Relaxed surfaces of TaCu3Te2Se2 (Cmm2)

Miller indices refer to the conventional cell with roughly a = 8.1 Å, b = 8.3 Å, c = 5.8 Å. A slab's termination, or an adsorbate's site, needn't be the most stable one. Unless it was free, the lattice is the bulk crystal's, which may come from another functional.

A (010) slab (9 Cu, 6 Se, 3 Ta and 6 Te atoms), relaxed in r2SCAN+rVV10:
24
Lattice="5.7549 0 0 0 8.0942 0 0 0 27.3237" pbc="T T F"
Se 1.437 8.038 7.552
Cu 0.172 6.132 7.85
Te 4.243 2.143 9.448
Ta 5.747 0.014 9.533
Cu 2.843 8.078 9.548
Te 4.195 5.875 9.592
Se 1.397 0.028 11.535
Cu 5.732 2.037 11.567
Cu 0.051 6.09 11.609
Se 1.395 4.046 11.675
Te 4.212 1.886 13.662
Ta 5.736 4.045 13.662
Cu 2.831 4.055 13.662
Te 4.225 6.224 13.662
Se 1.395 4.046 15.649
Cu 0.051 6.09 15.715
Se 1.397 0.028 15.789
Cu 5.732 2.037 15.757
Te 4.195 5.875 17.732
Ta 5.747 0.014 17.79
Cu 2.843 8.078 17.775
Te 4.243 2.143 17.876
Cu 0.172 6.132 19.474
Se 1.437 8.038 19.772

A (010) slab (15 Cu, 10 Se, 5 Ta and 10 Te atoms), relaxed in r2SCAN+rVV10 with the first 12 atoms held:
40
Lattice="5.7549 0 0 0 8.0942 0 0 0 35.6062" pbc="T T F"
Cu 0.036 2.024 15.732
Se 1.411 4.047 15.652
Cu 0.036 6.071 15.732
Se 1.411 0 15.813
Ta 0 0 17.803
Cu 2.848 0 17.803
Te 4.235 2.168 17.803
Te 4.235 5.926 17.803
Se 1.411 0 19.794
Cu 0.036 2.024 19.874
Cu 0.036 6.071 19.874
Se 1.411 4.047 19.954
Se 1.445 8.036 7.559
Cu 0.181 6.131 7.857
Ta 0.001 0.012 9.542
Te 4.252 2.141 9.458
Te 4.204 5.872 9.599
Cu 2.851 8.076 9.556
Se 1.406 0.025 11.543
Cu 5.743 2.035 11.574
Cu 0.058 6.088 11.618
Se 1.405 4.044 11.681
Te 4.227 1.88 13.67
Cu 2.842 4.049 13.667
Ta 5.747 4.045 13.668
Te 4.231 6.219 13.672
Te 4.227 1.88 21.936
Cu 2.842 4.049 21.939
Ta 5.747 4.045 21.938
Te 4.231 6.219 21.934
Se 1.405 4.044 23.925
Cu 5.743 2.035 24.033
Cu 0.058 6.088 23.988
Se 1.406 0.025 24.063
Te 4.204 5.872 26.007
Ta 0.001 0.012 26.065
Te 4.252 2.141 26.148
Cu 2.851 8.076 26.05
Cu 0.181 6.131 27.75
Se 1.445 8.036 28.047
